Relaxed surfaces of Tl2Zn3F8 (R-3m)

Miller indices refer to the conventional cell with roughly a = 6.2 Å, c = 18.9 Å. A slab's termination, or an adsorbate's site, needn't be the most stable one. Unless it was free, the lattice is the bulk crystal's, which may come from another functional.

A (0001) slab (16 F, 4 Tl and 6 Zn atoms), relaxed in r2SCAN+rVV10:
26
Lattice="6.1914 0 0 -3.0957 5.3619 0 0 0 26.0518" pbc="T T F"
Tl 0 0 7.326
F 1.66 0.958 8.846
F 4.532 0.958 8.846
F 3.096 3.445 8.846
F 0 3.575 8.794
Zn 3.096 0.001 9.879
Zn -1.548 2.681 9.879
Zn 1.548 2.681 9.879
F 0 1.951 10.937
F -1.406 4.387 10.937
F 1.406 4.387 10.937
F 3.096 1.787 10.963
Tl 0 0 12.57
Tl 0 3.575 13.482
F 0 1.624 15.115
F 3.096 1.787 15.088
F -1.689 4.55 15.115
F 1.689 4.55 15.115
Zn 1.548 0.894 16.173
Zn 4.643 0.894 16.173
Zn 3.096 3.574 16.173
F 3.096 0.129 17.206
F 1.66 2.616 17.206
F 4.532 2.616 17.206
F 0 0 17.258
Tl 0 3.575 18.726
